Relaxed structures: R-3m Ba3As2O8(01-12) on Fm-3m Li2Te(110)

2 cells of Ba3As2O8(01-12) on 3 of Li2Te(110), with [01-1-1] along [1-1-2]; the film is strained by +1.7% and −2.4% in the plane and +0.2% along its normal. The learned potential PET-MAD placed the film on the substrate, for up to three pairs of terminations. DFT then relaxed up to 6 Å on each side of the interface, with the rest of the substrate held and the rest of the film rigid, and the same atoms of each slab alone.

The interface (16 As, 24 Ba, 48 Li, 64 O and 24 Te atoms), relaxed in r2SCAN+rVV10:
176
Lattice="4.5849 6.484 0 -9.1698 6.484 0 0 0 50.4" pbc="T T F"
Te -2.284 3.242 7.381
Te -6.869 9.726 7.381
Te -2.284 9.726 7.381
Li 0.009 1.809 7.554
Li -4.578 4.674 7.555
Li 0.007 4.674 7.555
Li -4.576 8.293 7.554
Li 0.009 8.293 7.554
Li -4.578 11.158 7.555
Te -9.167 6.484 9.642
Te -4.582 6.484 9.642
Te 0.003 6.484 9.642
Li -2.291 1.647 9.659
Li -2.292 4.837 9.655
Li 2.293 4.837 9.655
Li -6.876 8.131 9.659
Li -2.291 8.131 9.659
Li -2.292 11.321 9.655
Li 0 1.621 11.949
Te -2.292 3.242 11.949
Te 2.292 3.242 11.949
Li -4.585 4.863 11.949
Li 0 4.863 11.949
Li -4.585 8.105 11.949
Li 0 8.105 11.949
Te -2.292 9.726 11.949
Li -4.585 11.347 11.949
Te 0 0 14.242
Li -2.292 1.621 14.242
Li -6.877 4.863 14.242
Li -2.292 4.863 14.242
Li 2.292 4.863 14.242
Te -4.585 6.484 14.242
Te 0 6.484 14.242
Li -6.877 8.105 14.242
Li -2.292 8.105 14.242
Li 0 1.621 16.534
Te -2.292 3.242 16.534
Te 2.292 3.242 16.534
Li -4.585 4.863 16.534
Li 0 4.863 16.534
Li -4.585 8.105 16.534
Li 0 8.105 16.534
Te -2.292 9.726 16.534
Li -4.585 11.347 16.534
Te 0 0 18.826
Li -2.292 1.621 18.826
Li -6.877 4.863 18.826
Li -2.292 4.863 18.826
Li 2.292 4.863 18.826
Te -4.585 6.484 18.826
Te 0 6.484 18.826
Li -6.877 8.105 18.826
Li -2.292 8.105 18.826
Li -4.572 8.315 20.992
Li -4.639 11.162 20.954
Li -0.146 1.627 21.093
Te 2.203 3.179 21.091
Li -4.591 4.821 21.079
Te -2.224 9.684 21.055
Li 0.121 8.189 21.214
Te -2.259 3.358 21.257
Li 0.114 4.906 21.356
Li -2.267 6.571 21.779
Li -6.947 7.048 21.881
Te -4.591 6.7 23.11
Te -4.557 12.551 23.151
Li -1.992 1.438 23.463
Li -1.978 11.108 23.454
Te -0.231 6.734 23.567
Li 2.002 5.309 24.291
Li -2.668 8.077 24.497
O -5.761 4.669 25.127
O -1.585 1.93 25.196
Ba -2.919 4.235 25.341
Ba -7.166 7.209 25.649
O 2.201 5.842 26.021
O -2.753 9.08 26.019
As 2.922 7.307 26.474
As -1.727 10.329 26.493
O -0.184 0.351 27.17
O 1.557 2.834 27.175
O -0.847 4.343 27.239
O -3.076 6.041 27.209
O -0.376 9.767 27.346
O -5.322 7.748 27.351
Ba -5.193 10.477 27.362
Ba -0.506 7 27.457
O -2.597 11.423 27.461
O 1.981 8.039 27.674
As 0.475 3.738 28.108
As -4.049 7.022 28.19
O 1.32 5.016 28.841
O -3.114 8.19 28.968
Ba -2.824 3.896 29.158
Ba -7.41 7.187 29.227
O -0.156 2.735 29.337
O -4.765 5.998 29.352
O 0.118 8.088 29.822
O -4.488 11.322 29.79
Ba 2.721 6.939 30.03
Ba -1.819 10.186 30
O -1.452 5.842 30.305
O -6.063 9.098 30.322
As -0.585 7.102 31.009
As -5.17 10.344 31.009
O 0.324 0.992 31.689
O -2.071 2.644 31.703
O -4.261 4.234 31.689
O -6.656 5.886 31.703
Ba 0.472 3.732 31.854
Ba -4.113 6.974 31.854
O 3.018 4.82 32.003
O 0.623 6.471 32.015
O -1.567 8.062 32.003
O -3.962 9.713 32.015
As -3.054 3.605 32.697
As -7.639 6.847 32.697
O -2.191 4.881 33.406
O -6.776 8.123 33.406
Ba 2.794 7.012 33.711
Ba -1.791 10.254 33.711
O 0.847 9.095 33.902
O -3.738 12.337 33.902
O 1.147 4.717 34.323
O -3.438 7.959 34.323
Ba -0.799 6.798 34.514
Ba -5.384 10.04 34.514
O -0.401 2.449 34.818
O -4.986 5.691 34.818
As 0.464 3.722 35.528
As -4.121 6.964 35.528
O 3.562 5.748 36.223
O 1.372 7.338 36.209
O -1.023 8.99 36.223
O -3.213 10.58 36.209
Ba -3.064 3.594 36.373
Ba -7.649 6.836 36.373
O 1.672 3.091 36.534
O -0.518 4.682 36.522
O -2.913 6.333 36.534
O -5.103 7.924 36.522
As 2.58 6.709 37.216
As -2.005 9.951 37.216
O -1.107 1.472 37.902
O -5.692 4.714 37.902
Ba -0.752 6.868 38.276
Ba -5.337 10.111 38.276
O 1.882 5.743 38.432
O -2.703 8.985 38.432
O -2.384 4.553 38.877
O -6.969 7.795 38.877
Ba 0.237 3.396 38.976
Ba -4.348 6.638 38.976
O 0.63 8.81 39.339
O -3.954 12.052 39.339
As -3.081 3.568 40.091
As -7.666 6.81 40.091
O 2.331 3.91 40.818
O 0.02 5.539 40.82
Ba 2.56 6.692 40.841
O -2.254 7.152 40.818
O -4.565 8.781 40.82
Ba -2.025 9.934 40.841
O 0.448 1.313 40.973
O -1.798 2.905 40.975
O -4.136 4.555 40.973
O -6.383 6.147 40.975
As -0.965 6.561 41.802
As -5.55 9.803 41.802
O -0.035 7.87 42.256
O -4.62 11.112 42.256
Ba 0.256 3.426 42.53
Ba -4.329 6.668 42.53
O -1.642 5.606 43.022
O -6.227 8.848 43.022

The strained slab of R-3m Ba3As2O8(01-12) alone (16 As, 24 Ba and 64 O atoms), relaxed in r2SCAN+rVV10:
104
Lattice="4.5849 6.484 0 -9.1698 6.484 0 0 0 32" pbc="T T F"
O -0.859 1.601 7.085
O -5.449 4.846 7.087
Ba -2.821 3.835 7.575
Ba -7.405 7.08 7.575
O 2.388 5.674 7.795
O -2.213 8.925 7.804
As 3.042 7.127 8.294
As -1.545 10.374 8.298
O -0.807 4.396 9.132
O -5.392 7.638 9.135
O 1.908 8.101 9.148
O 1.504 2.713 9.158
O -3.083 5.954 9.158
O -2.672 11.351 9.159
Ba -0.676 7.143 9.319
Ba -5.255 10.383 9.318
O 4.288 6.692 9.408
O -0.296 9.932 9.405
As 0.465 3.726 10.026
As -4.12 6.967 10.028
O 1.373 4.961 10.748
O -3.211 8.201 10.751
Ba -2.842 3.923 11.154
Ba -7.427 7.165 11.153
O -0.251 2.779 11.255
O -4.835 6.019 11.257
O 0.107 8.065 11.703
O -4.478 11.306 11.703
Ba 2.728 6.932 11.83
Ba -1.858 10.175 11.832
O -1.49 5.854 12.213
O -6.075 9.096 12.213
As -0.596 7.096 12.91
As -5.181 10.338 12.91
O 0.312 0.986 13.59
O -2.083 2.637 13.604
O -4.273 4.228 13.59
O -6.668 5.879 13.604
Ba 0.46 3.726 13.755
Ba -4.125 6.968 13.755
O 3.006 4.814 13.904
O 0.611 6.465 13.916
O -1.579 8.056 13.904
O -3.974 9.707 13.916
As -3.066 3.599 14.597
As -7.651 6.841 14.597
O -2.203 4.875 15.306
O -6.788 8.116 15.306
Ba 2.782 7.006 15.612
Ba -1.803 10.248 15.612
O 0.835 9.089 15.803
O -3.75 12.331 15.803
O 1.135 4.711 16.224
O -3.45 7.953 16.224
Ba -0.81 6.792 16.415
Ba -5.395 10.034 16.415
O -0.413 2.443 16.718
O -4.998 5.685 16.718
As 0.453 3.716 17.429
As -4.132 6.958 17.429
O 3.551 5.742 18.123
O 1.361 7.332 18.109
O -1.034 8.984 18.123
O -3.224 10.574 18.109
Ba -3.076 3.588 18.274
Ba -7.661 6.83 18.274
O 1.66 3.085 18.435
O -0.53 4.676 18.423
O -2.925 6.327 18.435
O -5.115 7.918 18.423
As 2.568 6.703 19.117
As -2.017 9.945 19.117
O -1.119 1.466 19.803
O -5.704 4.708 19.803
Ba -0.763 6.862 20.177
Ba -5.348 10.104 20.177
O 1.87 5.737 20.333
O -2.715 8.979 20.333
O -2.396 4.546 20.777
O -6.98 7.788 20.777
Ba 0.225 3.39 20.876
Ba -4.36 6.632 20.876
O 0.619 8.803 21.24
O -3.966 12.045 21.24
As -3.093 3.562 21.991
As -7.677 6.804 21.991
O 2.319 3.904 22.719
O 0.008 5.533 22.721
Ba 2.549 6.686 22.741
O -2.266 7.146 22.719
O -4.577 8.775 22.721
Ba -2.036 9.928 22.741
O 0.437 1.307 22.874
O -1.809 2.899 22.876
O -4.148 4.549 22.874
O -6.394 6.141 22.876
As -0.976 6.555 23.702
As -5.561 9.797 23.702
O -0.046 7.864 24.156
O -4.631 11.106 24.156
Ba 0.244 3.42 24.43
Ba -4.341 6.662 24.43
O -1.654 5.599 24.923
O -6.239 8.841 24.923
